Relaxed surfaces of PtAu2Sn4 (R-3m)

Miller indices refer to the conventional cell with roughly a = 4.3 Å, c = 28.8 Å. A slab's termination, or an adsorbate's site, needn't be the most stable one. Unless it was free, the lattice is the bulk crystal's, which may come from another functional.

A (10-17) slab (16 Au, 8 Pt and 32 Sn atoms), relaxed in r2SCAN+rVV10 with the first 26 atoms held:
56
Lattice="8.8685 0 0 -2.2171 12.9376 0 0 0 25.3602" pbc="T T F"
Au 0 7.301 10.777
Au 4.434 7.301 10.777
Sn 2.217 5.24 10.981
Sn 6.651 5.24 10.981
Sn 2.217 8.892 11.025
Sn 6.651 8.892 11.025
Sn 0 2.739 11.609
Sn 4.434 2.739 11.609
Sn 2.217 12.025 11.566
Sn 6.651 12.025 11.566
Au 2.217 0.678 11.813
Au 6.651 0.678 11.813
Pt 0 5.319 12.68
Pt 4.434 5.319 12.68
Au 2.217 9.961 13.547
Au 6.651 9.961 13.547
Sn 0 7.9 13.751
Sn 4.434 7.9 13.751
Sn 0 11.551 13.795
Sn 4.434 11.551 13.795
Sn 2.217 1.747 14.336
Sn 6.651 1.747 14.336
Sn 2.217 5.398 14.379
Sn 6.651 5.398 14.379
Au 0 3.338 14.583
Au 4.434 3.338 14.583
Sn -0.006 6.543 8.005
Sn 4.387 6.45 7.963
Sn -0.025 3.132 8.071
Au 2.176 4.944 8.23
Au 6.637 5.004 8.227
Sn 4.44 3.008 8.277
Sn 4.319 9.292 8.569
Sn -0.1 9.399 8.633
Sn 2.578 0.223 8.686
Sn 6.45 0.065 8.836
Au 6.443 10.91 9.095
Au 2.139 10.98 9.068
Pt 0.096 0.784 9.34
Pt 6.66 2.686 9.908
Pt 2.24 2.702 9.965
Pt 2.194 7.937 15.395
Pt 6.643 7.953 15.452
Pt 4.338 9.854 16.02
Au 0.078 12.597 16.293
Au 4.643 12.667 16.265
Sn 6.853 10.573 16.524
Sn 4.535 1.239 16.727
Sn 1.856 10.416 16.674
Sn 0.116 1.347 16.792
Au 6.666 5.635 17.134
Au 2.259 5.694 17.13
Sn -0.006 7.631 17.083
Sn 4.459 7.507 17.289
Sn 4.44 4.096 17.355
Sn 0.048 4.188 17.397

A (0001) slab (4 Au, 2 Pt and 8 Sn atoms), relaxed in r2SCAN+rVV10:
14
Lattice="4.4343 0 0 -2.2171 3.8402 0 0 0 31.0592" pbc="T T F"
Sn 0 0 7.02
Au 0 2.56 8.103
Sn 2.217 1.28 9.604
Pt 0 2.56 10.902
Sn 0 0 11.892
Au 0 2.56 13.639
Sn 2.217 1.28 14.571
Sn 0 2.56 16.488
Au 2.217 1.28 17.42
Sn 0 0 19.168
Pt 2.217 1.28 20.157
Sn 0 2.56 21.455
Au 2.217 1.28 22.956
Sn 0 0 24.039

A (1 1 -2 15) slab (32 Au, 16 Pt and 64 Sn atoms), relaxed in r2SCAN+rVV10 with the first 42 atoms held:
112
Lattice="15.3608 0 0 6.4003 14.4909 0 0 0 25.7176" pbc="T T F"
Au 11.521 13.642 10.757
Au 19.201 13.642 10.757
Sn 6.4 7.76 10.86
Sn 14.081 7.76 10.86
Sn 3.84 1.476 11.438
Sn 11.521 1.476 11.438
Sn 5.12 4.387 11.424
Sn 12.801 4.387 11.424
Pt 7.68 10.177 11.431
Pt 15.361 10.177 11.431
Sn 8.96 12.594 12.002
Sn 16.641 12.594 12.002
Au 3.84 6.711 12.105
Au 11.521 6.711 12.105
Au 1.28 0.847 12.185
Au 8.96 0.847 12.185
Sn 10.241 9.456 12.287
Sn 17.921 9.456 12.287
Sn 7.68 3.172 12.866
Sn 15.361 3.172 12.866
Sn 8.96 6.083 12.851
Sn 16.641 6.083 12.851
Pt 11.521 11.873 12.859
Pt 19.201 11.873 12.859
Sn 12.801 14.29 13.43
Sn 20.481 14.29 13.43
Au 7.68 8.407 13.533
Au 15.361 8.407 13.533
Au 5.12 2.544 13.613
Au 12.801 2.544 13.613
Sn 6.4 11.152 13.715
Sn 14.081 11.152 13.715
Sn 3.84 4.868 14.294
Sn 11.521 4.868 14.294
Sn 5.12 7.779 14.279
Sn 12.801 7.779 14.279
Pt 7.68 13.569 14.287
Pt 15.361 13.569 14.287
Sn 2.56 1.495 14.858
Sn 10.241 1.495 14.858
Au 11.521 10.104 14.96
Au 19.201 10.104 14.96
Sn 7.418 13.742 7.024
Sn 5.962 11.19 7.333
Sn 5.359 8.163 7.644
Sn 13.129 8.263 7.646
Sn 14.485 4.38 7.906
Au 15.168 1.651 8.026
Sn 10.144 12.806 8.082
Sn 6.336 4.724 8.167
Au 11.391 10.493 8.204
Sn 12.583 0.841 8.305
Au 7.084 2.118 8.336
Au 18.86 10.647 8.326
Sn 17.523 12.905 8.367
Sn 4.617 1.056 8.472
Pt 15.326 6.958 8.689
Pt 7.582 7.057 8.653
Pt 12.621 5.949 8.941
Au 11.818 3.276 9.149
Au 3.854 3.772 9.097
Sn 16.586 9.292 9.126
Sn 8.929 9.355 9.101
Sn 10.058 6.237 9.177
Sn 17.909 6.241 9.228
Au 7.771 12.006 9.367
Au 15.231 12.091 9.49
Sn 13.998 14.424 9.841
Sn 1.433 2.744 9.885
Sn 9.184 2.803 9.861
Pt 3.879 8.49 10.012
Sn 6.376 14.258 10.011
Pt 11.567 8.495 10.057
Sn 5.164 10.94 10.595
Sn 12.815 10.991 10.564
Au 7.735 5.001 10.704
Au 15.439 4.98 10.689
Au 8.882 4.275 15.029
Au 16.586 4.254 15.013
Sn 10.196 12.806 15.122
Sn 17.906 12.755 15.154
Pt 5.082 0.765 15.706
Pt 12.754 0.76 15.66
Sn 8.985 9.487 15.706
Sn 7.528 6.511 15.832
Sn 15.137 6.452 15.856
Sn 16.723 9.322 15.876
Au 15.49 11.654 16.228
Au 7.589 11.74 16.351
Sn 6.413 3.014 16.49
Sn 14.263 3.018 16.541
Au 5.107 5.483 16.621
Au 12.503 5.979 16.568
Sn 6.431 14.391 16.617
Sn 14.135 14.454 16.592
Pt 11.7 3.306 16.777
Pt 8.995 2.297 17.028
Pt 1.379 2.198 17.065
Sn 4.344 8.199 17.245
Au 17.237 7.137 17.381
Sn 11.738 8.413 17.412
Sn 13.198 10.841 17.351
Au 11.862 13.099 17.392
Au 19.33 13.253 17.513
Sn 2.624 4.531 17.551
Sn 5.217 10.94 17.636
Au 9.153 7.604 17.692
Sn 9.836 4.875 17.812
Sn 11.192 0.992 18.071
Sn 3.601 1.092 18.074
Sn 9.398 12.556 18.384
Sn 7.943 10.003 18.693

A (1 1 -2 18) slab (18 Au, 9 Pt and 36 Sn atoms), relaxed in r2SCAN+rVV10 with the first 23 atoms held:
63
Lattice="7.6804 0 0 2.5601 16.2499 0 0 0 25.4422" pbc="T T F"
Pt 3.84 14.264 10.662
Au 3.84 9.056 10.96
Sn 2.56 11.806 11.019
Sn 3.84 3.782 11.164
Sn 5.12 6.68 11.434
Au 5.12 1.407 11.638
Sn 8.96 14.907 11.579
Pt 7.68 12.449 11.936
Au 7.68 7.241 12.233
Sn 6.4 9.991 12.292
Sn 7.68 1.967 12.437
Sn 1.28 4.865 12.707
Sn 5.12 13.092 12.852
Au 3.84 15.842 12.911
Pt 3.84 10.634 13.209
Au 3.84 5.426 13.507
Sn 2.56 8.176 13.566
Sn 3.84 0.152 13.711
Sn 5.12 3.05 13.981
Sn 8.96 11.277 14.126
Au 7.68 14.027 14.185
Pt 7.68 8.819 14.482
Au 7.68 3.611 14.78
Sn 7.847 8.892 7.327
Sn 3.861 1.111 7.414
Sn 1.872 11.274 7.557
Sn 2.069 3.909 7.656
Au 8.411 13.616 7.912
Au 1.36 6.48 8.212
Au 4.728 3.848 8.302
Pt 1.384 1.433 8.426
Sn 4.135 6.711 8.434
Sn 2.755 15.307 8.409
Sn 5.233 9.717 8.665
Au 4.148 12.182 8.742
Sn 6.537 1.962 9.087
Sn 6.907 5.263 9.439
Pt 7.717 15.874 9.38
Au 7.753 10.688 9.747
Sn 6.391 13.431 9.717
Sn 1.38 8.305 10.187
Sn 2.72 0.298 10.399
Au 1.183 3.409 10.411
Sn 6.261 6.479 14.698
Sn 2.508 14.652 14.976
Sn 1.512 1.377 15.363
Sn 5.13 9.595 15.443
Au 3.757 12.276 15.428
Pt 3.743 7.024 15.702
Au 4.14 1.733 16.158
Sn 2.212 4.762 16.342
Pt 4.766 4.422 16.571
Au 7.652 10.566 16.613
Sn 6.27 12.851 16.576
Sn 8.81 7.776 16.731
Sn 7.483 15.471 16.756
Pt 7.383 5.464 16.882
Au 7.483 0.158 17.058
Sn 6.63 2.783 17.489
Au 3.492 9.031 17.579
Sn 2.29 11.373 17.768
Sn 3.688 13.949 17.854
Sn 5.258 6.689 18.039

A (1 2 -3 14) slab (18 Au, 9 Pt and 36 Sn atoms), relaxed in r2SCAN+rVV10 with the first 25 atoms held:
63
Lattice="11.5314 0 0 0 11.732 0 0 0 25.3582" pbc="T T F"
Au 11.197 0.838 10.664
Au 4.193 1.676 10.961
Sn 6.078 6.704 11.134
Sn 2.834 8.38 11.17
Pt 7.269 9.218 11.4
Sn 0.171 10.056 11.629
Sn 8.459 0 11.666
Au 10.344 5.028 11.839
Au 3.34 5.866 12.135
Sn 1.982 0.838 12.345
Sn 5.226 10.894 12.308
Pt 6.416 1.676 12.574
Sn 10.85 2.514 12.804
Sn 7.606 4.19 12.84
Au 9.492 9.218 13.013
Au 2.487 10.056 13.31
Sn 4.373 3.352 13.483
Sn 1.129 5.028 13.52
Pt 5.563 5.866 13.749
Sn 9.998 6.704 13.978
Sn 6.754 8.38 14.015
Au 8.639 1.676 14.188
Au 1.635 2.514 14.485
Sn 3.521 7.542 14.658
Sn 0.276 9.218 14.694
Sn 2.926 8.402 7.967
Au 1.713 10.761 8.007
Sn 7.46 6.578 8.129
Sn 4.417 11.567 8.14
Sn 10.556 10.946 8.228
Pt 9.186 8.622 8.393
Au 4.798 6.602 8.685
Sn 7.348 10.394 8.832
Au 1.129 3.863 8.955
Pt 8.73 0.941 9.246
Sn 2.023 1.414 9.199
Sn 9.999 3.345 9.321
Au 0.334 8.523 9.342
Sn 3.76 4.272 9.719
Au 4.956 9.404 9.805
Sn 6.738 2.616 9.948
Pt 8.05 5.012 10.263
Sn 0.964 6.069 10.375
Sn 9.369 7.489 10.704
Pt 4.738 10.067 14.844
Sn 8.935 10.875 15.181
Sn 6.013 0.753 15.255
Au 7.755 6.064 15.41
Au 0.982 6.696 15.714
Pt 3.985 2.384 15.91
Sn 10.895 1.96 16.007
Sn 2.662 11.7 15.962
Sn 5.386 4.656 16.244
Au 11.446 11.127 16.516
Sn 8.358 3.552 16.615
Au 6.852 9.759 16.651
Sn 2.21 4.292 16.917
Au 10.997 4.485 17.021
Pt 3.743 6.561 17.049
Sn 9.763 6.851 17.144
Sn 4.127 9.255 17.449
Sn 6.431 7.216 17.848
Sn 9.325 9.732 17.944

A (1 1 -2 15) slab (16 Au, 8 Pt and 32 Sn atoms), relaxed in r2SCAN+rVV10 with the first 21 atoms held:
56
Lattice="7.6804 0 0 -1.2801 14.4909 0 0 0 25.1389" pbc="T T F"
Sn 0 14.418 10.845
Sn 2.56 2.838 10.86
Pt 5.12 8.628 10.852
Sn 3.84 6.211 11.424
Au 1.28 12.094 11.526
Au 5.12 3.467 11.606
Sn 2.56 9.349 11.709
Sn 6.4 1.142 12.287
Pt 1.28 6.932 12.28
Sn 3.84 12.722 12.273
Sn 0 4.515 12.851
Au 1.28 1.77 13.034
Au 5.12 10.397 12.954
Sn 6.4 7.653 13.137
Pt 5.12 5.236 13.708
Sn 0 11.026 13.701
Sn 1.28 13.937 13.715
Sn 3.84 2.819 14.279
Au 1.28 8.701 14.382
Au 5.12 0.074 14.462
Sn 2.56 5.957 14.564
Sn -0.321 10.343 7.194
Sn -1.198 14.065 7.603
Sn 2.906 5.946 7.659
Au 1.517 8.183 7.685
Au 7.079 2.229 7.79
Sn 1.89 3.231 7.833
Pt 5.304 11.706 8.174
Au 2.584 0.5 8.519
Sn 3.907 9.429 8.541
Sn 2.691 12.557 8.757
Au 5.183 6.735 8.851
Sn 4.989 1.548 9.315
Sn 6.549 4.463 9.25
Pt 1.313 10.295 9.42
Sn -0.028 7.763 9.958
Au 1.424 5.217 10.069
Au 5.094 13.766 10.134
Sn 6.518 10.976 10.393
Pt 1.358 3.518 15.175
Sn 3.776 9.373 15.154
Sn 5.158 12.278 15.179
Au 5.125 7.088 15.737
Au -0.035 12.97 15.89
Sn -0.072 1.254 16.049
Sn 6.328 4.38 16.06
Pt 2.518 0.919 16.205
Pt 5.118 2.02 16.468
Sn 1.014 10.594 16.729
Au 0.943 5.658 16.874
Sn -0.226 8.012 16.997
Au 3.621 11.262 17.146
Sn 3.11 13.981 17.373
Sn 2.924 3.205 17.607
Sn 3.413 6.285 17.828
Sn 4.813 8.882 18.122

A (11-29) slab (12 Au, 6 Pt and 24 Sn atoms), relaxed in r2SCAN+rVV10 with the first 17 atoms held:
42
Lattice="7.6804 0 0 -1.2801 11.4601 0 0 0 25.4072" pbc="T T F"
Sn 1.28 0.254 10.751
Sn 6.4 8.307 11.045
Au 2.56 4.69 11.19
Pt 6.4 1.166 11.401
Au 1.28 9.102 11.612
Sn 5.12 5.485 11.756
Sn 3.84 2.077 12.051
Sn 3.84 10.427 12.556
Sn 2.56 7.02 12.851
Au 6.4 3.403 12.995
Pt 1.28 11.339 13.206
Au 5.12 7.815 13.417
Sn 1.28 4.198 13.562
Sn 0 0.791 13.856
Sn 0 9.14 14.362
Sn 6.4 5.733 14.656
Au 2.56 2.116 14.801
Sn 0.747 1.554 7.759
Sn 5.763 8.245 7.913
Au 3.379 7.061 8.167
Pt 6.366 3.175 8.34
Au -0.263 10.354 8.371
Sn 3.973 4.44 8.534
Sn 2.366 9.542 8.762
Sn 4.904 1.154 9.028
Au 6.4 5.838 9.342
Pt 2.574 2.375 9.63
Sn 1.259 6.764 9.819
Au 4.844 10.247 9.84
Sn 0.115 3.409 10.472
Pt 5.081 10.103 15.023
Au 1.304 6.506 15.24
Sn 5.157 2.737 15.415
Sn 2.601 11.134 15.648
Sn 3.83 7.845 16.142
Pt 1.403 8.98 16.522
Au 6.935 0.964 16.599
Au 4.588 5.183 16.587
Sn 2.032 4.171 16.728
Sn -1.022 9.87 17.339
Sn 1.855 1.24 17.547
Sn 6.855 3.494 17.82

A (01-15) slab (16 Au, 8 Pt and 32 Sn atoms), relaxed in r2SCAN+rVV10 with the first 24 atoms held:
56
Lattice="8.8685 0 0 2.2171 11.3162 0 0 0 27.0071" pbc="T T F"
Sn 4.434 8.62 11.498
Sn 8.869 8.62 11.498
Sn 4.434 0.175 11.915
Sn 8.869 0.175 11.915
Sn 2.217 2.454 11.925
Sn 6.651 2.454 11.925
Pt 2.217 6.972 11.92
Pt 6.651 6.972 11.92
Sn 4.434 5.325 12.343
Sn 8.869 5.325 12.343
Au 4.434 2.535 13.533
Au 8.869 2.535 13.533
Au 2.217 9.238 13.474
Au 6.651 9.238 13.474
Sn 2.217 6.448 14.665
Sn 6.651 6.448 14.665
Sn 4.434 0.282 15.092
Sn 8.869 0.282 15.092
Pt 4.434 4.8 15.087
Pt 8.869 4.8 15.087
Sn 4.434 9.319 15.082
Sn 8.869 9.319 15.082
Sn 2.217 3.153 15.509
Sn 6.651 3.153 15.509
Au 4.438 6.811 7.76
Au 8.872 2.002 7.954
Sn 4.425 4.327 8.405
Sn 2.197 10.575 8.384
Sn 6.659 10.583 8.394
Sn 2.549 2.205 8.628
Sn 6.333 2.231 8.642
Sn 8.878 4.646 8.671
Pt 8.879 8.993 8.923
Pt 4.416 9.133 8.933
Sn 2.096 7.324 9.135
Sn 6.765 7.353 9.161
Au 6.627 0.079 10.331
Au 2.275 4.667 10.333
Au 6.608 4.671 10.324
Au 2.236 0.106 10.376
Au 6.632 0.35 16.631
Au 2.241 0.377 16.676
Au 4.478 7.102 16.684
Au 8.811 7.106 16.674
Sn 4.321 4.42 17.846
Sn 8.989 4.448 17.873
Pt 6.669 2.639 18.074
Pt 2.207 2.78 18.084
Sn 2.208 7.126 18.336
Sn 4.752 9.542 18.365
Sn 8.536 9.568 18.379
Sn 4.427 1.189 18.613
Sn 8.889 1.197 18.623
Sn 6.66 7.445 18.602
Au 2.213 9.771 19.053
Au 6.648 4.962 19.247
